Relaxed crystal structures

YSnI (Pmmn), relaxed in r2SCAN+rVV10:
{"group": "Pmmn", "origin": 2, "cell": {"a": 4.331, "b": 4.528, "c": 11.584}, "sites": [["Y", "2a", 0.25, 0.25, 0.1924], ["Sn", "2b", 0.25, 0.75, 0.0092], ["I", "2b", 0.25, 0.75, 0.6246]]}

YSnI (P4/nmm), relaxed in r2SCAN+rVV10:
{"group": "P4/nmm", "origin": 2, "cell": {"a": 4.263, "c": 9.636}, "sites": [["Y", "2c", 0.25, 0.25, 0.2419], ["Sn", "2a", 0.75, 0.25, 0], ["I", "2c", 0.25, 0.25, 0.6268]]}

YSnI (R-3m), relaxed in r2SCAN+rVV10:
{"group": "R-3m", "cell": {"a": 4.234, "c": 37.833}, "sites": [["Y", "6c", 0, 0, 0.4037], ["Sn", "6c", 0, 0, 0.6866], ["I", "6c", 0, 0, 0.1217]]}

AcCBr (C2/m), relaxed in r2SCAN+rVV10:
{"group": "C2/m", "cell": {"a": 7.722, "b": 4.218, "c": 10.132, "beta": 94.22}, "sites": [["Ac", "4i", 0.1459, 0, 0.1581], ["C", "4i", 0.4292, 0, 0.0329], ["Br", "4i", 0.1729, 0, 0.6478]]}

AcCBr (C2/m), relaxed in r2SCAN+D4:
{"group": "C2/m", "cell": {"a": 7.712, "b": 4.213, "c": 10.125, "beta": 94.23}, "sites": [["Ac", "4i", 0.1461, 0, 0.1582], ["C", "4i", 0.4293, 0, 0.0331], ["Br", "4i", 0.1727, 0, 0.6476]]}

AcSnI (P-3m1), relaxed in r2SCAN+rVV10:
{"group": "P-3m1", "cell": {"a": 4.893, "c": 11.503}, "sites": [["Ac", "2c", 0, 0, 0.1894], ["Sn", "2d", "1/3", "2/3", 0.0178], ["I", "2d", "1/3", "2/3", 0.6379]]}

AcSnI (C2/m), relaxed in r2SCAN+rVV10:
{"group": "C2/m", "cell": {"a": 8.803, "b": 4.702, "c": 11.512, "beta": 87.19}, "sites": [["Ac", "4i", 0.0022, 0, 0.1907], ["Sn", "4i", 0.3392, 0, 0.0191], ["I", "4i", 0.3321, 0, 0.6374]]}

PbAcI (P-3m1), relaxed in r2SCAN+rVV10:
{"group": "P-3m1", "cell": {"a": 5.066, "c": 11.198}, "sites": [["Ac", "2c", 0, 0, 0.1943], ["Pb", "2d", "1/3", "2/3", 0.0235], ["I", "2d", "1/3", "2/3", 0.637]]}
